Relaxed structures from a DFT study of these cases:
- bis(ethylcyclopentadienyl)ruthenium adsorbed on a full inhibitor layer of 2,2,6,6-tetramethyl-3,5-heptanedione (enol) (bound by Hthd → C11H19O2* + ½ H2; 1.3 per nm²) on bare Cu(111)
- the reaction Ru(EtCp)2 → C14H17Ru* + H* (by C-H scission; Ru(EtCp)2 = bis(ethylcyclopentadienyl)ruthenium) at a full inhibitor layer of 2,2,6,6-tetramethyl-3,5-heptanedione (enol) (bound by Hthd → C11H19O2* + ½ H2; 1.3 per nm²) on bare Cu(111)
- bis(ethylcyclopentadienyl)ruthenium adsorbed on a full inhibitor layer of 2,2,6,6-tetramethyl-3,5-heptanedione (enol) (bound by Hthd → C11H19O2* + ½ H2; 1.3 per nm²), less one molecule per cell, on bare Cu(111)
- the reaction Ru(EtCp)2 → C14H17Ru* + H* (by C-H scission; Ru(EtCp)2 = bis(ethylcyclopentadienyl)ruthenium) at a full inhibitor layer of 2,2,6,6-tetramethyl-3,5-heptanedione (enol) (bound by Hthd → C11H19O2* + ½ H2; 1.3 per nm²), less one molecule per cell, on bare Cu(111)

They can include metastable forms and reference structures, such as a clean host or a free molecule. Learned potentials proposed many of the starting structures, and made any amorphous part.

A slab (C36Cu108H56O4Ru), relaxed in r2SCAN+rVV10 with the first 54 atoms held:
205
Lattice="13.0813 0 0 -6.5407 11.3288 0 0 0 30" pbc="T T F"
Cu 2.907 0 6
Cu 7.267 0 6
Cu 11.628 0 6
Cu 0.727 1.259 6
Cu 5.087 1.259 6
Cu 9.448 1.259 6
Cu -1.454 2.518 6
Cu 2.907 2.518 6
Cu 7.267 2.518 6
Cu 0.727 3.776 6
Cu 5.087 3.776 6
Cu 9.448 3.776 6
Cu -1.454 5.035 6
Cu 2.907 5.035 6
Cu 7.267 5.035 6
Cu -3.634 6.294 6
Cu 0.727 6.294 6
Cu 5.087 6.294 6
Cu -1.454 7.553 6
Cu 2.907 7.553 6
Cu 7.267 7.553 6
Cu -3.634 8.811 6
Cu 0.727 8.811 6
Cu 5.087 8.811 6
Cu -5.814 10.07 6
Cu -1.453 10.07 6
Cu 2.907 10.07 6
Cu 1.454 0 8.056
Cu 5.814 0 8.056
Cu 10.174 0 8.056
Cu -0.727 1.259 8.056
Cu 3.634 1.259 8.056
Cu 7.994 1.259 8.056
Cu 1.454 2.518 8.056
Cu 5.814 2.518 8.056
Cu 10.174 2.518 8.056
Cu -0.727 3.776 8.056
Cu 3.634 3.776 8.056
Cu 7.994 3.776 8.056
Cu -2.907 5.035 8.056
Cu 1.454 5.035 8.056
Cu 5.814 5.035 8.056
Cu -0.727 6.294 8.056
Cu 3.634 6.294 8.056
Cu 7.994 6.294 8.056
Cu -2.907 7.553 8.056
Cu 1.454 7.553 8.056
Cu 5.814 7.553 8.056
Cu -5.087 8.811 8.056
Cu -0.727 8.811 8.056
Cu 3.634 8.811 8.056
Cu -2.907 10.07 8.056
Cu 1.454 10.07 8.056
Cu 5.814 10.07 8.056
Cu 2.175 1.243 10.097
Cu 6.544 1.242 10.111
Cu 10.897 1.25 10.081
Cu -0.029 2.508 10.107
Cu 4.349 2.505 10.072
Cu 8.718 2.518 10.122
Cu 2.166 3.768 10.083
Cu 6.537 3.758 10.099
Cu -0.02 5.021 10.108
Cu 4.342 5.025 10.08
Cu 8.721 5.011 10.112
Cu -2.188 6.265 10.1
Cu 2.179 6.278 10.082
Cu 6.53 6.272 10.092
Cu 0.007 7.546 10.094
Cu 8.72 7.525 10.09
Cu 4.365 7.564 10.106
Cu -2.176 8.807 10.079
Cu 2.165 8.799 10.091
Cu 6.537 8.817 10.132
Cu -4.389 10.066 10.124
Cu -0.001 10.058 10.053
Cu 4.371 10.072 10.129
Cu -2.2 11.301 10.111
Cu 2.172 11.32 10.1
Cu 6.534 11.307 10.141
Cu 10.894 3.747 10.173
Cu 9.423 1.215 12.11
Cu 0.741 1.292 12.094
Cu 5.059 1.264 12.088
Cu 2.894 2.529 12.113
Cu 0.731 3.768 12.133
Cu 5.038 3.765 12.093
Cu 2.887 5.021 12.138
Cu 7.214 5.039 12.126
Cu 0.742 6.284 12.125
Cu 5.056 6.26 12.107
Cu 9.43 6.31 12.147
Cu -1.432 7.54 12.074
Cu 2.879 7.521 12.118
Cu 7.276 7.5 12.088
Cu -3.607 8.772 12.068
Cu -1.431 10.043 12.138
Cu 2.889 10.03 12.099
Cu 2.941 0.001 12.176
Cu 11.601 0.031 12.166
Cu 7.217 2.45 12.158
Cu 9.452 3.751 12.177
Cu -1.391 5.016 12.182
Cu 0.727 8.792 12.177
Cu 5.035 8.759 12.192
Cu 7.265 10.029 12.235
Cu 0.714 11.288 12.169
Cu 11.616 2.437 12.271
H 0.004 10.044 13.126
O 7.998 3.68 13.784
O -2.801 5.32 13.833
O 6.036 9.284 13.927
O -4.717 10.815 13.894
C 11.145 1.325 14.035
H 11.337 0.252 14.225
H 10.081 1.45 14.29
H 5.57 2.777 14.278
H -1.676 7.681 14.305
H 4.261 0.487 14.369
H 4.971 6.845 14.391
H -0.426 5.544 14.836
H 3.653 8.961 14.774
H 7.417 1.284 14.852
H -0.03 1.906 14.892
H -1.21 3.198 14.886
H 2.392 1.814 15.047
C 7.967 3.968 15.036
H -1.972 10.195 14.987
C -1.088 2.126 15.056
C -3.12 5.477 15.065
C 6.343 9.087 15.149
C -4.673 10.495 15.13
H 5.252 4.278 15.155
C 5.592 3.248 15.267
C -2.091 7.706 15.32
H -3.08 8.172 15.272
C -2.273 11.202 15.275
C 5.307 6.859 15.434
H 6.296 6.392 15.479
C 8.816 4.908 15.631
C 7.513 9.599 15.729
C 3.949 8.922 15.826
H 5.032 0.279 15.938
C 7.474 1.702 15.862
H 4.877 2.716 15.893
C 6.988 3.163 15.888
C -0.757 5.678 15.869
C -2.158 6.304 15.925
H -1.43 8.33 15.925
C 2.433 1.368 16.046
H 4.603 6.257 16.016
C 5.338 8.287 15.986
C -3.633 11.236 15.972
H 8.501 1.616 16.219
H 3.923 9.937 16.231
H -0.728 4.714 16.383
H -0.046 6.349 16.359
H 3.21 8.319 16.359
H 6.843 1.098 16.517
H 1.452 1.45 16.517
C 11.589 1.79 16.465
H 3.137 1.947 16.648
H 8.648 5.104 16.675
H -5.41 9.383 16.771
H 6.15 11.225 16.889
H 10.125 3.397 16.956
C 11.961 0.624 17.21
C 10.607 2.479 17.249
C 6.907 3.639 17.34
H 6.589 4.682 17.408
C -2.603 6.437 17.383
H -3.198 9.629 17.389
C -3.496 10.681 17.391
H 1.565 3.952 17.458
H -3.579 6.924 17.463
C 5.699 8.214 17.471
H 6.65 7.699 17.631
H 6.166 3.032 17.867
H 7.857 3.524 17.865
H -2.644 5.472 17.894
H -1.881 7.063 17.914
H 5.754 9.202 17.932
H -2.722 11.244 17.92
H 4.926 7.647 17.995
H -4.422 10.781 17.96
C 11.188 0.573 18.413
C 10.347 1.729 18.439
C 1.101 3.628 18.378
Ru -0.667 2.357 18.452
H 2.152 1.704 18.832
H -0.396 5.243 18.792
C 1.409 2.436 19.106
C 0.06 4.31 19.082
H 9.645 1.988 19.218
H 4.69 11.133 19.171
H -6.06 10.93 20.02
C -0.272 3.535 20.235
C 0.561 2.368 20.258
H 2.118 0.01 20.533
C -5.463 11.29 20.861
H -1.032 3.775 20.964
C 0.579 1.322 21.329
H -0.429 1.229 21.745
H -5.52 10.555 21.666
H 1.214 1.675 22.152

A slab (C22Cu108H38O4), relaxed in r2SCAN+rVV10 with the first 54 atoms held:
172
Lattice="13.0813 0 0 -6.5407 11.3288 0 0 0 25" pbc="T T F"
Cu 2.907 0 6
Cu 7.267 0 6
Cu 11.628 0 6
Cu 0.727 1.259 6
Cu 5.087 1.259 6
Cu 9.448 1.259 6
Cu -1.454 2.518 6
Cu 2.907 2.518 6
Cu 7.267 2.518 6
Cu 0.727 3.776 6
Cu 5.087 3.776 6
Cu 9.448 3.776 6
Cu -1.454 5.035 6
Cu 2.907 5.035 6
Cu 7.267 5.035 6
Cu -3.634 6.294 6
Cu 0.727 6.294 6
Cu 5.087 6.294 6
Cu -1.454 7.553 6
Cu 2.907 7.553 6
Cu 7.267 7.553 6
Cu -3.634 8.811 6
Cu 0.727 8.811 6
Cu 5.087 8.811 6
Cu -5.814 10.07 6
Cu -1.453 10.07 6
Cu 2.907 10.07 6
Cu 1.454 0 8.056
Cu 5.814 0 8.056
Cu 10.174 0 8.056
Cu -0.727 1.259 8.056
Cu 3.634 1.259 8.056
Cu 7.994 1.259 8.056
Cu 1.454 2.518 8.056
Cu 5.814 2.518 8.056
Cu 10.174 2.518 8.056
Cu -0.727 3.776 8.056
Cu 3.634 3.776 8.056
Cu 7.994 3.776 8.056
Cu -2.907 5.035 8.056
Cu 1.454 5.035 8.056
Cu 5.814 5.035 8.056
Cu -0.727 6.294 8.056
Cu 3.634 6.294 8.056
Cu 7.994 6.294 8.056
Cu -2.907 7.553 8.056
Cu 1.454 7.553 8.056
Cu 5.814 7.553 8.056
Cu -5.087 8.811 8.056
Cu -0.727 8.811 8.056
Cu 3.634 8.811 8.056
Cu -2.907 10.07 8.056
Cu 1.454 10.07 8.056
Cu 5.814 10.07 8.056
Cu 2.175 1.238 10.109
Cu 10.893 1.248 10.075
Cu 6.542 1.253 10.103
Cu -0.006 2.505 10.08
Cu 4.354 2.501 10.08
Cu 8.713 2.516 10.12
Cu 2.171 3.764 10.084
Cu 6.542 3.761 10.11
Cu 10.882 3.773 10.128
Cu -0.02 5.022 10.108
Cu 4.348 5.019 10.08
Cu 8.72 5.016 10.128
Cu -2.187 6.275 10.111
Cu 2.18 6.276 10.08
Cu 6.533 6.27 10.101
Cu 0 7.538 10.084
Cu 8.719 7.527 10.102
Cu 4.365 7.555 10.109
Cu -2.187 8.803 10.077
Cu 2.172 8.796 10.087
Cu 6.536 8.817 10.137
Cu 4.357 10.047 10.107
Cu -4.389 10.065 10.139
Cu -0.006 10.058 10.084
Cu -2.209 11.308 10.11
Cu 2.171 11.315 10.08
Cu 6.541 11.3 10.125
Cu 11.589 0.008 12.103
Cu 5.076 1.239 12.112
Cu 9.449 1.202 12.108
Cu 0.699 1.283 12.109
Cu 2.898 2.519 12.116
Cu 11.637 2.482 12.119
Cu 0.735 3.757 12.128
Cu 5.041 3.754 12.103
Cu 2.888 5.019 12.133
Cu 5.055 6.25 12.115
Cu 0.739 6.285 12.115
Cu 2.877 7.519 12.119
Cu 7.272 7.502 12.101
Cu -1.421 7.574 12.095
Cu -3.606 8.774 12.092
Cu 0.727 8.796 12.134
Cu 2.871 10.047 12.116
Cu -1.441 10.052 12.121
Cu 0.718 11.293 12.127
Cu 2.939 0.007 12.205
Cu 7.228 2.449 12.166
Cu 9.476 3.711 12.178
Cu -1.396 5.018 12.173
Cu 7.219 5.039 12.156
Cu 9.43 6.314 12.167
Cu 5.019 8.757 12.184
Cu 7.255 10.044 12.255
O 8.056 3.728 13.784
O -2.717 5.345 13.804
O 6.033 9.242 13.892
O -4.734 10.816 13.918
H 5.655 2.904 14.369
H -0.2 5.721 14.441
H 3.522 8.831 14.479
H 4.227 0.262 14.578
H 7.514 1.229 14.647
H 5.133 6.873 14.579
H -1.778 7.698 14.577
H 2.43 2.002 14.678
C 8.184 3.827 15.061
C -2.847 5.263 15.077
C 6.13 9.321 15.161
C -4.914 10.775 15.182
C 5.788 3.248 15.4
H 5.531 4.309 15.436
C -0.398 5.484 15.49
C 3.688 9.012 15.545
H -0.296 4.402 15.614
C -1.916 7.477 15.641
C -2.515 11.297 15.612
C 7.604 1.524 15.697
C 2.252 1.758 15.73
C 9.18 4.58 15.687
C 5.262 7.061 15.65
H 3.543 10.08 15.732
H -2.303 10.229 15.704
C 7.139 10.05 15.799
C 7.214 2.998 15.9
C -1.785 5.972 15.922
H 6.256 6.709 15.94
H -2.902 7.848 15.938
C 2.585 0.287 16.028
H 8.635 1.346 16.015
H 1.204 1.973 15.956
H 5.078 2.701 16.019
C 5.085 8.551 15.977
H 0.371 5.976 16.09
H 2.926 8.455 16.097
H 4.512 6.474 16.187
H -1.153 8.025 16.198
H 4.719 0.509 16.256
H 6.947 0.879 16.284
H 2.875 2.415 16.341
H 9.168 4.581 16.762
H 7.112 10.073 16.872
C 7.266 3.323 17.395
C -1.945 5.735 17.424
C 2.447 0.041 17.532
C 5.224 8.747 17.486
H 7.048 4.376 17.587
H -1.871 4.676 17.677
H 8.233 3.078 17.837
H -2.896 6.119 17.8
H 5.094 9.793 17.773
H -3.912 10.323 17.788
H 1.463 0.328 17.907
H 6.511 2.726 17.91
H 6.192 8.401 17.855
H -1.147 6.261 17.952
H 4.451 8.165 17.991
H 3.188 0.646 18.058

A slab (C36Cu108H56O4Ru), relaxed in r2SCAN+rVV10 with the first 54 atoms held:
205
Lattice="13.0813 0 0 -6.5407 11.3288 0 0 0 30" pbc="T T F"
Cu 2.907 0 6
Cu 7.267 0 6
Cu 11.628 0 6
Cu 0.727 1.259 6
Cu 5.087 1.259 6
Cu 9.448 1.259 6
Cu -1.454 2.518 6
Cu 2.907 2.518 6
Cu 7.267 2.518 6
Cu 0.727 3.776 6
Cu 5.087 3.776 6
Cu 9.448 3.776 6
Cu -1.454 5.035 6
Cu 2.907 5.035 6
Cu 7.267 5.035 6
Cu -3.634 6.294 6
Cu 0.727 6.294 6
Cu 5.087 6.294 6
Cu -1.454 7.553 6
Cu 2.907 7.553 6
Cu 7.267 7.553 6
Cu -3.634 8.811 6
Cu 0.727 8.811 6
Cu 5.087 8.811 6
Cu -5.814 10.07 6
Cu -1.453 10.07 6
Cu 2.907 10.07 6
Cu 1.454 0 8.056
Cu 5.814 0 8.056
Cu 10.174 0 8.056
Cu -0.727 1.259 8.056
Cu 3.634 1.259 8.056
Cu 7.994 1.259 8.056
Cu 1.454 2.518 8.056
Cu 5.814 2.518 8.056
Cu 10.174 2.518 8.056
Cu -0.727 3.776 8.056
Cu 3.634 3.776 8.056
Cu 7.994 3.776 8.056
Cu -2.907 5.035 8.056
Cu 1.454 5.035 8.056
Cu 5.814 5.035 8.056
Cu -0.727 6.294 8.056
Cu 3.634 6.294 8.056
Cu 7.994 6.294 8.056
Cu -2.907 7.553 8.056
Cu 1.454 7.553 8.056
Cu 5.814 7.553 8.056
Cu -5.087 8.811 8.056
Cu -0.727 8.811 8.056
Cu 3.634 8.811 8.056
Cu -2.907 10.07 8.056
Cu 1.454 10.07 8.056
Cu 5.814 10.07 8.056
Cu 8.731 0 10.107
Cu 2.176 1.24 10.094
Cu 6.541 1.243 10.083
Cu 10.903 1.26 10.127
Cu -0.037 2.512 10.121
Cu 4.354 2.503 10.081
Cu 8.723 2.496 10.104
Cu 2.163 3.764 10.08
Cu 6.534 3.763 10.088
Cu 10.903 3.751 10.118
Cu -0.007 5.028 10.094
Cu 4.346 5.017 10.082
Cu 8.716 5.026 10.078
Cu -2.187 6.279 10.087
Cu 2.172 6.282 10.088
Cu 6.533 6.292 10.104
Cu -0.005 7.542 10.093
Cu 8.707 7.549 10.117
Cu 4.358 7.553 10.104
Cu -2.194 8.798 10.102
Cu 2.171 8.799 10.084
Cu 6.534 8.804 10.129
Cu -4.379 10.056 10.118
Cu 0.006 10.057 10.081
Cu 4.361 10.066 10.134
Cu -2.194 11.309 10.098
Cu 6.524 11.308 10.134
Cu 2.937 0.03 12.136
Cu 0.725 1.282 12.094
Cu 5.104 1.251 12.098
Cu 2.902 2.532 12.104
Cu 7.256 2.494 12.122
Cu 5.073 3.75 12.116
Cu 0.721 3.777 12.128
Cu 9.413 3.785 12.09
Cu -1.453 5.032 12.121
Cu 2.885 5.016 12.128
Cu 7.258 4.999 12.116
Cu 5.049 6.237 12.094
Cu 0.716 6.278 12.136
Cu 9.454 6.257 12.132
Cu -1.445 7.525 12.133
Cu 2.868 7.522 12.124
Cu -3.599 8.75 12.147
Cu 0.719 8.785 12.14
Cu -1.414 10.045 12.098
Cu 2.867 10.034 12.125
Cu 0.724 11.308 12.128
Cu 11.591 0.011 12.196
Cu 9.439 1.24 12.177
Cu 7.28 7.482 12.157
Cu 5.013 8.783 12.176
Cu 7.224 10.093 12.173
Cu 11.603 2.527 12.311
O -4.28 10.118 13.705
O 6.475 8.647 13.759
H 3.944 0.849 14.174
H 5.138 6.448 14.188
H 9.613 1.377 14.274
C 10.703 1.465 14.252
C 11.327 2.722 14.547
H -1.743 9.89 14.543
H 7.403 2.351 14.6
H 1.198 3.481 14.55
H 10.796 3.666 14.558
H 3.973 8.542 14.718
H 4.852 10.712 14.761
C 11.54 0.447 14.871
H 2.426 1.382 14.896
H 7.543 4.093 14.947
H -1.608 5.838 15.028
C 6.692 8.581 15.03
C -4.35 10.036 14.991
C 3.383 0.906 15.115
H 5.984 3.262 15.133
H 6.57 5.906 15.114
H -2.682 7.231 15.066
C -0.529 2.49 15.242
C 5.59 6.373 15.187
C -0.349 1.074 15.347
C 7.068 3.162 15.261
C 0.531 3.53 15.434
H 0.077 4.523 15.376
H 0.583 0.57 15.547
C -1.885 6.72 15.614
C -5.314 9.25 15.632
C -1.943 10.132 15.595
H -1.005 7.368 15.655
H 3.952 1.561 15.778
H 4.936 5.73 15.781
C 5.682 7.758 15.838
C 4.296 8.415 15.757
C -3.294 10.844 15.752
H -1.144 10.79 15.94
H 3.568 7.762 16.245
H -1.913 9.212 16.167
H 4.273 9.388 16.249
H 7.283 0.68 16.346
O 8.523 5.832 16.256
O 9.481 1.684 16.691
C 7.42 2.827 16.718
C 1.39 3.424 16.686
H 2.175 4.184 16.669
H -5.239 9.165 16.702
H 1.871 2.449 16.761
C 8.946 2.841 16.823
C 9.541 5.333 16.772
H 5.808 1.438 16.984
C 6.899 1.425 17.042
C 9.753 3.96 17.048
C -2.361 6.306 17.014
Ru 11.472 1.17 17.108
H -3.726 7.958 17.245
C -3.614 11.017 17.236
H 10.776 3.679 17.267
H -0.741 4.879 17.337
C 6.079 7.57 17.303
H 1.998 0.241 17.372
H 7.069 7.121 17.38
H 7.09 4.834 17.489
H 0.792 3.567 17.587
H 5.681 3.765 17.579
H 3.73 0.259 17.708
C 6.77 3.815 17.688
C -1.187 5.751 17.808
H 5.363 6.893 17.774
C -2.924 7.488 17.804
H -3.692 10.068 17.766
H 6.699 10.36 17.786
H -0.409 6.516 17.888
H 6.052 8.502 17.865
H -2.143 8.222 18.019
H 7.179 1.121 18.054
C 6.045 11.082 18.239
H 4.056 10.021 18.309
C 4.642 10.905 18.506
H 0.856 1.495 18.641
C -0.131 1.061 18.669
H 7.017 3.555 18.72
H -1.495 5.48 18.818
H -3.328 7.142 18.761
C 10.719 0.77 19.127
C 11.788 1.701 19.228
H 9.691 0.982 19.385
H -0.548 3.657 19.558
H 10.803 3.492 19.806
C -1.316 2.997 19.963
C -1.07 2.784 21.46
H -0.114 2.285 21.63
H 11.229 2.162 21.899
H -1.055 3.738 21.988

A slab (C25Cu108H37O2Ru), relaxed in r2SCAN+rVV10 with the first 54 atoms held:
173
Lattice="13.0813 0 0 -6.5407 11.3288 0 0 0 27.5" pbc="T T F"
Cu 2.907 0 6
Cu 7.267 0 6
Cu 11.628 0 6
Cu 0.727 1.259 6
Cu 5.087 1.259 6
Cu 9.448 1.259 6
Cu -1.454 2.518 6
Cu 2.907 2.518 6
Cu 7.267 2.518 6
Cu 0.727 3.776 6
Cu 5.087 3.776 6
Cu 9.448 3.776 6
Cu -1.454 5.035 6
Cu 2.907 5.035 6
Cu 7.267 5.035 6
Cu -3.634 6.294 6
Cu 0.727 6.294 6
Cu 5.087 6.294 6
Cu -1.454 7.553 6
Cu 2.907 7.553 6
Cu 7.267 7.553 6
Cu -3.634 8.811 6
Cu 0.727 8.811 6
Cu 5.087 8.811 6
Cu -5.814 10.07 6
Cu -1.453 10.07 6
Cu 2.907 10.07 6
Cu 1.454 0 8.055
Cu 5.814 0 8.055
Cu 10.174 0 8.055
Cu -0.727 1.259 8.055
Cu 3.634 1.259 8.055
Cu 7.994 1.259 8.055
Cu 1.454 2.518 8.055
Cu 5.814 2.518 8.055
Cu 10.174 2.518 8.055
Cu -0.727 3.776 8.055
Cu 3.634 3.776 8.055
Cu 7.994 3.776 8.055
Cu -2.907 5.035 8.055
Cu 1.454 5.035 8.055
Cu 5.814 5.035 8.055
Cu -0.727 6.294 8.055
Cu 3.634 6.294 8.055
Cu 7.994 6.294 8.055
Cu -2.907 7.553 8.055
Cu 1.454 7.553 8.055
Cu 5.814 7.553 8.055
Cu -5.087 8.811 8.055
Cu -0.727 8.811 8.055
Cu 3.634 8.811 8.055
Cu -2.907 10.07 8.055
Cu 1.454 10.07 8.055
Cu 5.814 10.07 8.055
Cu 2.173 1.246 10.094
Cu 6.543 1.244 10.092
Cu 10.893 1.257 10.125
Cu -0.007 2.487 10.13
Cu 4.36 2.505 10.086
Cu 8.719 2.504 10.118
Cu 2.178 3.768 10.079
Cu 6.537 3.766 10.098
Cu 10.887 3.76 10.133
Cu -0.021 5.016 10.103
Cu 4.358 5.024 10.091
Cu 8.715 5.01 10.11
Cu -2.187 6.269 10.11
Cu 2.176 6.277 10.089
Cu 6.536 6.295 10.09
Cu -0.007 7.539 10.08
Cu 4.351 7.534 10.093
Cu -4.365 7.565 10.12
Cu -2.212 8.804 10.114
Cu 2.17 8.792 10.089
Cu 6.528 8.806 10.094
Cu -0.016 10.049 10.086
Cu 4.353 10.049 10.084
Cu -4.368 10.06 10.126
Cu -2.189 11.322 10.087
Cu 2.181 11.321 10.106
Cu 6.533 11.313 10.092
Cu 2.95 0.017 12.148
Cu 5.08 1.254 12.121
Cu 2.921 2.524 12.1
Cu 7.201 2.505 12.121
Cu 0.78 3.76 12.095
Cu 5.068 3.776 12.141
Cu 2.909 5.03 12.135
Cu 7.224 5.05 12.126
Cu 0.736 6.29 12.112
Cu 5.066 6.28 12.14
Cu 9.417 6.295 12.107
Cu -1.452 7.548 12.089
Cu 2.893 7.533 12.14
Cu 7.231 7.543 12.143
Cu 0.714 8.791 12.128
Cu 5.056 8.775 12.13
Cu 2.888 10.021 12.126
Cu -1.447 10.075 12.135
Cu 0.7 11.29 12.105
Cu 5.059 11.271 12.105
Cu 0.749 1.182 12.172
Cu 9.43 1.186 12.169
Cu 11.638 2.451 12.164
Cu 9.389 3.807 12.177
Cu -1.458 5.05 12.174
Cu 7.218 10.026 12.162
Cu -3.67 8.862 12.277
O 9.079 2.472 13.802
H -2.836 8.123 13.817
O -1.421 3.699 13.853
H 0.162 1.599 14.19
H -0.384 6.072 14.327
Ru -4.561 10.429 14.303
H 7.994 0.119 14.394
H 6.588 2.213 14.502
H 4.956 10.956 14.598
H 2.805 1.901 14.705
C -3.368 8.601 14.684
C 0.787 0.939 14.788
H 0.987 4.016 14.812
H 7.976 7.173 14.852
H 5.749 8.601 14.917
C 2.164 1.127 15.105
C 9.263 2.442 15.076
C -1.685 3.763 15.108
C -0.826 6.063 15.329
H -1.855 6.423 15.262
C -4.315 7.712 15.357
C 8.204 0.225 15.463
H -1.545 9.61 15.538
C 5.44 10.648 15.537
C -6.23 11.131 15.521
C 6.822 2.304 15.568
C 10.332 3.078 15.71
H 4.214 8.879 15.746
C -2.423 9.006 15.726
C 5.272 9.149 15.735
H 2.627 11.079 15.663
H 6.771 3.361 15.836
C 8.195 1.699 15.891
C 0.674 4.138 15.855
C -0.765 4.659 15.941
H -0.26 6.764 15.947
H 0.889 11.008 16.008
C 2.519 0.186 16.12
H 6.047 1.767 16.122
H 1.351 4.859 16.32
H 4.92 11.193 16.337
H 0.783 3.181 16.367
C -5.155 10.697 16.372
H 6.72 6.122 16.547
H 3.483 0.099 16.592
H 8.127 5.068 16.652
C -3.999 7.655 16.697
H 5.721 8.812 16.673
H 10.303 3.1 16.785
C -2.828 8.463 16.916
H -5.187 9.862 17.054
C 7.5 5.76 17.221
C 8.429 1.769 17.4
C -1.181 4.755 17.41
H -2.19 5.16 17.511
H 9.384 1.321 17.684
H 8.398 2.795 17.771
C 8.344 6.907 17.762
H 7.639 1.21 17.906
H -1.132 3.787 17.915
H -0.497 5.431 17.927
H -2.352 8.606 17.88
H 7.015 5.207 18.027
H 7.701 7.598 18.326
H 9.064 6.528 18.496

A slab (C25Cu108H37O2Ru), relaxed in r2SCAN+rVV10 with the first 54 atoms held:
173
Lattice="13.0813 0 0 -6.5407 11.3288 0 0 0 27.5" pbc="T T F"
Cu 2.907 0 6
Cu 7.267 0 6
Cu 11.628 0 6
Cu 0.727 1.259 6
Cu 5.087 1.259 6
Cu 9.448 1.259 6
Cu -1.454 2.518 6
Cu 2.907 2.518 6
Cu 7.267 2.518 6
Cu 0.727 3.776 6
Cu 5.087 3.776 6
Cu 9.448 3.776 6
Cu -1.454 5.035 6
Cu 2.907 5.035 6
Cu 7.267 5.035 6
Cu -3.634 6.294 6
Cu 0.727 6.294 6
Cu 5.087 6.294 6
Cu -1.454 7.553 6
Cu 2.907 7.553 6
Cu 7.267 7.553 6
Cu -3.634 8.811 6
Cu 0.727 8.811 6
Cu 5.087 8.811 6
Cu -5.814 10.07 6
Cu -1.453 10.07 6
Cu 2.907 10.07 6
Cu 1.454 0 8.055
Cu 5.814 0 8.055
Cu 10.174 0 8.055
Cu -0.727 1.259 8.055
Cu 3.634 1.259 8.055
Cu 7.994 1.259 8.055
Cu 1.454 2.518 8.055
Cu 5.814 2.518 8.055
Cu 10.174 2.518 8.055
Cu -0.727 3.776 8.055
Cu 3.634 3.776 8.055
Cu 7.994 3.776 8.055
Cu -2.907 5.035 8.055
Cu 1.454 5.035 8.055
Cu 5.814 5.035 8.055
Cu -0.727 6.294 8.055
Cu 3.634 6.294 8.055
Cu 7.994 6.294 8.055
Cu -2.907 7.553 8.055
Cu 1.454 7.553 8.055
Cu 5.814 7.553 8.055
Cu -5.087 8.811 8.055
Cu -0.727 8.811 8.055
Cu 3.634 8.811 8.055
Cu -2.907 10.07 8.055
Cu 1.454 10.07 8.055
Cu 5.814 10.07 8.055
Cu 13.063 0.007 10.144
Cu 2.162 1.235 10.123
Cu 10.899 1.23 10.097
Cu 6.547 1.256 10.122
Cu 0.009 2.5 10.092
Cu 4.357 2.494 10.083
Cu 8.717 2.523 10.141
Cu 6.535 3.744 10.098
Cu 2.187 3.762 10.078
Cu -0.026 5.021 10.108
Cu 4.359 5.024 10.085
Cu 8.724 5.003 10.101
Cu -2.175 6.274 10.094
Cu 2.178 6.275 10.086
Cu 6.538 6.297 10.087
Cu -0.001 7.54 10.083
Cu 4.357 7.556 10.101
Cu 8.704 7.556 10.086
Cu -2.214 8.799 10.11
Cu 2.172 8.791 10.083
Cu 6.525 8.803 10.081
Cu -0.021 10.049 10.09
Cu -4.37 10.063 10.09
Cu 4.372 10.075 10.148
Cu -2.194 11.311 10.1
Cu 2.163 11.303 10.076
Cu 10.886 3.755 10.164
Cu 9.436 6.298 12.033
Cu 5.061 1.221 12.132
Cu 9.418 1.184 12.062
Cu 11.657 2.438 12.087
Cu 2.931 2.512 12.113
Cu 0.765 3.793 12.076
Cu 5.064 3.762 12.113
Cu 2.909 5.025 12.135
Cu 7.233 5.037 12.057
Cu 0.743 6.296 12.126
Cu 5.065 6.269 12.116
Cu 2.901 7.53 12.119
Cu -1.451 7.555 12.098
Cu 0.712 8.786 12.132
Cu -1.465 10.042 12.148
Cu 2.874 10.015 12.111
Cu 7.262 10.042 12.09
Cu 0.699 11.278 12.124
Cu 0.781 1.245 12.213
Cu 7.216 2.465 12.219
Cu -1.415 5.045 12.208
Cu 7.231 7.534 12.158
Cu -3.664 8.809 12.218
Cu 5.102 8.783 12.191
Cu -3.632 11.283 12.172
Cu 9.45 3.755 12.266
Cu 5.054 11.271 12.312
O 8.24 3.198 13.96
O -2.313 4.479 14.034
C -0.759 1.419 14.133
H -1.267 2.389 14.079
H -3.239 7.025 14.232
Ru 7.623 8.983 14.329
H 9.601 0.81 14.372
C 0.652 1.283 14.364
H 1.345 2.113 14.431
H 5.709 3.338 14.441
H 3.127 9.593 14.434
H -0.232 5.854 14.547
H 7.347 6.041 14.47
C 11.658 0.251 14.617
H 6.989 1.057 14.778
C -4.028 7.435 14.85
H 4.505 7.891 14.792
H 4.925 6.196 14.86
C 7.733 6.909 14.988
C 0.851 0.047 15.053
C 10.227 0.254 15.087
C 8.308 3.357 15.227
H -1.29 7.087 15.235
C 6.127 10.747 15.202
C -2.542 4.52 15.284
C 3.084 10.212 15.338
C 5.843 3.516 15.514
C -0.672 6.22 15.478
C 4.634 7.051 15.474
H 0.034 3.643 15.635
H 2.034 10.285 15.625
H -4.778 11.158 15.591
H 5.879 4.593 15.682
C -3.896 8.549 15.743
C 6.996 1.324 15.839
C 9.385 3.973 15.875
H 3.666 6.818 15.925
H -3.011 9.155 15.87
H 5.863 9.998 15.932
H 10.192 0.842 16.017
C 7.109 2.838 16.042
H 4.963 3.12 16.027
C 7.04 7.667 15.989
H 0.146 6.562 16.117
H 3.614 9.678 16.129
C -1.458 5.124 16.198
H 7.825 0.809 16.325
H 6.063 0.963 16.28
C -0.484 3.981 16.533
C 5.678 7.377 16.535
C 7.957 8.66 16.458
H 9.314 4.061 16.943
H -1.003 3.126 16.974
H 5.346 8.225 17.143
H 0.266 4.337 17.243
H 5.77 6.535 17.234
H -5.356 9.416 17.196
H -2.842 6.404 17.302
C 7.218 3.127 17.54
C -2.034 5.696 17.499
H 7.278 4.199 17.741
H 8.085 2.638 17.989
H 6.326 2.743 18.04
H -1.242 6.223 18.035
H -2.411 4.917 18.164
